Relaxed structures: Fm-3m ThN(111) on I41/amd Mo2N(001)

5 cells of ThN(111) on 3 of Mo2N(001), with [1-21] along [110]; the film is strained by −1.1% and −4.8% in the plane and +3.2% along its normal. The learned potential PET-MAD placed the film on the substrate, for up to three pairs of terminations. DFT then relaxed up to 6 Å on each side of the interface, with the rest of the substrate held and the rest of the film rigid, and the same atoms of each slab alone.

The interface (36 Mo, 38 N and 20 Th atoms), relaxed in r2SCAN+rVV10:
94
Lattice="4.2552 4.2552 0 -8.5105 4.2552 0 0 0 35.84" pbc="T T F"
N -0.026 2.052 6.537
N -4.282 6.308 6.537
N -0.026 6.308 6.537
Mo -2.152 2.256 6.832
Mo 2.103 2.256 6.832
Mo -2.152 6.512 6.832
Mo -4.269 4.224 6.879
Mo -0.014 4.224 6.879
Mo -4.269 8.479 6.879
Mo -6.406 4.263 8.589
Mo -2.151 4.263 8.589
Mo 2.104 4.263 8.589
Mo -0.03 2.08 8.706
Mo -4.285 6.335 8.706
Mo -0.03 6.335 8.706
N -2.166 2.107 8.829
N 2.089 2.107 8.829
N -2.166 6.362 8.829
Mo -0.034 0.022 10.633
Mo -4.289 4.278 10.633
Mo -0.034 4.278 10.633
N -6.433 4.256 10.714
N -2.178 4.256 10.714
N 2.077 4.256 10.714
Mo -2.111 2.131 10.899
Mo -6.366 6.386 10.899
Mo -2.11 6.386 10.899
Mo -0.012 2.127 12.517
Mo -4.259 6.388 12.521
Mo -0.011 6.387 12.513
N 0.011 4.25 12.74
N -4.25 4.259 12.737
Mo -6.382 4.25 12.82
N -8.503 4.257 12.753
Mo -2.123 4.256 12.822
Mo 2.135 4.252 12.814
N -4.258 2.136 14.567
N 0.024 2.123 14.579
N -4.275 6.383 14.586
Mo -2.134 2.146 14.699
Mo -2.123 6.368 14.693
Mo -6.383 6.381 14.825
Mo 0.02 4.239 14.863
Mo -8.499 4.258 14.897
Mo -4.264 4.278 14.867
Mo -6.372 4.223 16.625
Mo -2.14 4.27 16.596
Mo 2.182 4.293 16.63
Mo 0.037 6.36 16.637
Mo -0.01 2.142 16.686
Mo -4.242 6.446 16.693
N -2.115 2.149 16.794
N -2.102 6.382 16.782
N -6.393 6.36 17.042
Th -2.375 2.529 19.284
Th 0.894 3.54 19.342
Th -8.408 4.32 19.284
Th -4.964 5.071 19.328
Th -1.706 6.057 19.272
N -5.589 7.114 20.708
N -6.47 3.737 20.849
N -3.031 4.52 20.812
N 0.316 5.462 20.825
N -0.466 2.003 20.872
Th -4.482 3.129 22.343
Th -1.077 3.99 22.343
Th 2.336 4.827 22.345
Th -7.02 5.702 22.339
Th -3.639 6.546 22.346
N -2.497 2.555 23.911
N 0.904 3.427 23.93
N -8.447 4.275 23.91
N -5.04 5.114 23.93
N -1.653 5.967 23.92
Th -0.524 1.985 25.424
Th -6.481 3.687 25.424
Th -3.077 4.538 25.424
Th 0.327 5.389 25.424
Th -5.63 7.091 25.424
N -4.511 3.102 26.739
N -1.107 3.953 26.739
N 2.297 4.804 26.739
N -7.064 5.655 26.739
N -3.66 6.506 26.739
Th -2.496 2.564 28.625
Th 0.908 3.415 28.625
Th -8.453 4.266 28.625
Th -5.049 5.117 28.625
Th -1.645 5.968 28.625
N -0.54 1.969 29.481
N -6.497 3.671 29.481
N -3.093 4.522 29.481
N 0.311 5.373 29.481
N -5.646 7.075 29.481

The strained slab of Fm-3m ThN(111) alone (20 N and 20 Th atoms), relaxed in r2SCAN+rVV10:
40
Lattice="4.2552 4.2552 0 -8.5105 4.2552 0 0 0 24" pbc="T T F"
Th -2.539 2.515 6.925
Th 0.865 3.367 6.925
Th -5.092 5.069 6.925
Th -1.688 5.92 6.925
Th -4.241 8.473 6.925
N -0.534 1.973 8.36
N -6.492 3.675 8.36
N -3.087 4.526 8.36
N 0.317 5.377 8.36
N -5.641 7.079 8.36
Th -4.515 3.097 9.901
Th -1.11 3.948 9.902
Th 2.294 4.799 9.902
Th -7.068 5.65 9.902
Th -3.664 6.501 9.901
N -2.533 2.523 11.451
N 0.871 3.374 11.451
N -5.086 5.076 11.451
N -1.682 5.928 11.451
N -4.235 8.48 11.451
Th -0.562 1.944 12.971
Th -6.519 3.646 12.971
Th -3.115 4.497 12.971
Th 0.289 5.348 12.971
Th -5.668 7.05 12.971
N -4.549 3.061 14.286
N -1.145 3.912 14.286
N 2.259 4.763 14.286
N -7.102 5.614 14.286
N -3.698 6.465 14.286
Th -2.534 2.523 16.172
Th 0.871 3.374 16.172
Th -5.087 5.076 16.172
Th -1.683 5.927 16.172
Th -4.236 8.481 16.172
N -0.578 1.928 17.027
N -6.535 3.63 17.027
N -3.131 4.481 17.027
N 0.273 5.332 17.027
N -5.684 7.034 17.027

The interface (36 Mo, 38 N and 20 Th atoms), relaxed in r2SCAN+rVV10:
94
Lattice="4.2552 4.2552 0 -8.5105 4.2552 0 0 0 35.84" pbc="T T F"
N -0.026 2.052 6.841
N -4.282 6.308 6.841
N -0.026 6.308 6.841
Mo -2.152 2.256 7.136
Mo 2.103 2.256 7.136
Mo -2.152 6.512 7.136
Mo -4.269 4.224 7.183
Mo -0.014 4.224 7.183
Mo -4.269 8.479 7.183
Mo -6.406 4.263 8.892
Mo -2.151 4.263 8.892
Mo 2.104 4.263 8.892
Mo -0.03 2.08 9.01
Mo -4.285 6.335 9.01
Mo -0.03 6.335 9.01
N -2.166 2.107 9.132
N 2.089 2.107 9.132
N -2.166 6.362 9.132
Mo -0.034 0.022 10.937
Mo -4.289 4.278 10.937
Mo -0.034 4.278 10.937
N -6.433 4.256 11.018
N -2.178 4.256 11.018
N 2.077 4.256 11.018
Mo -2.111 2.131 11.202
Mo -6.366 6.386 11.202
Mo -2.11 6.386 11.202
Mo -0.023 2.13 12.818
Mo -4.249 6.382 12.831
Mo -4.252 2.132 12.881
N -4.267 4.261 13.044
N -0.003 4.257 13.031
N -4.256 8.505 13.043
Mo -6.397 4.228 13.117
Mo -2.139 4.245 13.104
Mo 2.12 4.275 13.106
Mo -2.106 2.157 14.794
N -0.001 2.142 14.864
N -4.255 6.382 14.878
N -4.232 2.146 15.016
Mo -6.399 6.362 14.991
Mo -2.126 6.361 15.062
Mo -4.267 4.276 15.186
Mo -0.061 4.253 15.164
Mo 4.237 4.26 15.16
N -2.124 2.192 16.812
Mo -6.234 4.168 16.864
Mo -2.113 4.201 16.914
Mo 1.93 4.42 16.908
Mo 0.034 2.033 16.998
Mo -4.462 6.608 16.994
N 2.049 2.123 17.075
N -2.355 6.328 17.128
Mo -0.167 6.403 17.134
N -5.213 3.603 18.624
N 1.073 5.2 18.645
N -2.134 4.181 18.922
N 0.233 1.777 18.988
N -4.577 6.845 18.997
Th -2.595 6.275 19.82
Th -6.14 5.389 19.916
Th 3.14 4.541 19.971
Th -3.57 2.867 20.14
Th -0.177 3.738 20.061
N 1.853 3.059 21.547
N -7.54 4.01 21.488
N -4.143 4.917 21.486
N -1.569 2.245 21.577
N -0.812 5.689 21.613
Th 0.387 1.693 23.113
Th -5.572 3.409 23.113
Th -2.177 4.261 23.133
Th -4.707 6.807 23.081
Th 1.226 5.106 23.155
N -3.599 2.824 24.628
N -0.195 3.675 24.628
N 3.209 4.526 24.628
N -6.153 5.377 24.628
N -2.748 6.228 24.628
Th -1.626 2.243 26.148
Th 1.778 3.094 26.148
Th -7.583 3.945 26.148
Th -4.179 4.796 26.148
Th -0.775 5.647 26.148
N 0.352 1.667 27.673
N -5.605 3.369 27.673
N -2.201 4.22 27.673
N 1.203 5.071 27.673
N -4.754 6.773 27.673
Th -3.606 2.812 29.091
Th -0.202 3.663 29.091
Th 3.203 4.514 29.091
Th -6.159 5.365 29.091
Th -2.755 6.216 29.091

The strained slab of Fm-3m ThN(111) alone (20 N and 20 Th atoms), relaxed in r2SCAN+rVV10:
40
Lattice="4.2552 4.2552 0 -8.5105 4.2552 0 0 0 24" pbc="T T F"
N 0.632 1.561 6.936
N -5.325 3.263 6.936
N -1.921 4.114 6.937
N 1.483 4.965 6.936
N -4.474 6.667 6.937
Th -3.372 2.663 7.739
Th 0.032 3.514 7.739
Th 3.436 4.365 7.739
Th -5.925 5.216 7.739
Th -2.521 6.067 7.74
N -1.328 2.147 9.687
N 2.076 2.999 9.688
N -7.285 3.849 9.687
N -3.881 4.701 9.687
N -0.477 5.552 9.687
Th 0.632 1.558 11.03
Th -5.325 3.26 11.03
Th -1.921 4.111 11.03
Th 1.483 4.962 11.03
Th -4.474 6.664 11.03
N -3.351 2.682 12.564
N 0.054 3.533 12.564
N 3.458 4.384 12.564
N -5.904 5.235 12.564
N -2.5 6.086 12.564
Th -1.377 2.101 14.084
Th 2.027 2.952 14.084
Th -7.334 3.803 14.084
Th -3.93 4.654 14.084
Th -0.526 5.505 14.084
N 0.601 1.525 15.609
N -5.356 3.227 15.609
N -1.952 4.078 15.609
N 1.452 4.929 15.609
N -4.505 6.631 15.609
Th -3.357 2.67 17.027
Th 0.047 3.521 17.027
Th 3.451 4.372 17.027
Th -5.91 5.223 17.027
Th -2.506 6.074 17.027
